Relaxed structures from a DFT study of the reaction NH* → H* + N* on Al/Ni-terminated NiAl(110) precovered with 10.7 O per nm²

They can include metastable forms and reference structures, such as a clean host or a free molecule. Learned potentials proposed many of the starting structures, and made any amorphous part.

A slab (Al32Ni32O10), relaxed in rev-vdW-DF2 with the first 32 atoms held:
74
Lattice="9.9787 0 0 -3.3262 9.408 0 0 0 22.5" pbc="T T F"
Ni 0 0 6
Al 2.495 0 6
Ni 4.989 0 6
Al 7.484 0 6
Al -0.832 2.352 6
Ni 1.663 2.352 6
Al 4.158 2.352 6
Ni 6.652 2.352 6
Ni -1.663 4.704 6
Al 0.832 4.704 6
Ni 3.326 4.704 6
Al 5.821 4.704 6
Al -2.495 7.056 6
Ni 0 7.056 6
Al 2.495 7.056 6
Ni 4.989 7.056 6
Al 0.832 1.176 8.037
Ni 3.326 1.176 8.037
Al 5.821 1.176 8.037
Ni 8.316 1.176 8.037
Ni 0 3.528 8.037
Al 2.495 3.528 8.037
Ni 4.989 3.528 8.037
Al 7.484 3.528 8.037
Al -0.832 5.88 8.037
Ni 1.663 5.88 8.037
Al 4.158 5.88 8.037
Ni 6.653 5.88 8.037
Ni -1.663 8.232 8.037
Al 0.832 8.232 8.037
Ni 3.326 8.232 8.037
Al 5.821 8.232 8.037
Al 2.533 0.054 9.932
Al 5.787 4.656 9.929
Al -0.812 2.335 10.049
Al 4.159 2.354 9.983
Al 0.807 4.72 10.047
Al 2.472 7.069 10.049
Al 4.181 9.39 10.047
Ni 6.707 2.314 10.094
Ni 1.642 2.408 10.116
Ni -1.647 4.694 10.125
Ni 3.273 4.742 10.094
Ni -0.019 7.036 10.128
Ni 4.974 7.068 10.125
Al 7.482 7.053 10.097
Ni 1.723 9.407 10.116
Ni 6.64 9.384 10.127
Ni 3.375 1.244 11.837
Ni 4.966 3.494 11.848
Ni 6.423 5.554 11.844
Ni -1.471 8.502 11.809
Ni 8.422 1.094 11.912
Ni 0.002 3.518 11.909
Ni 1.551 5.952 11.912
Ni 3.317 8.23 11.908
Al 5.768 1.195 12.45
Al 2.531 3.484 12.45
Al 7.404 3.502 12.501
Al 4.16 5.795 12.5
Al -1.051 6.01 12.654
Al 6.017 8.068 12.654
O 7.455 7.015 12.93
Al 1.11 1.029 13.225
O 7.185 1.922 13.226
O -1.23 4.364 13.239
O 2.745 5.062 13.226
O 4.525 7.351 13.239
Al 0.601 8.445 13.225
O 9.563 0.242 13.387
O 1.199 2.741 13.355
O 0.368 6.744 13.387
O 2.186 9.1 13.355
O 2.575 0.113 13.606
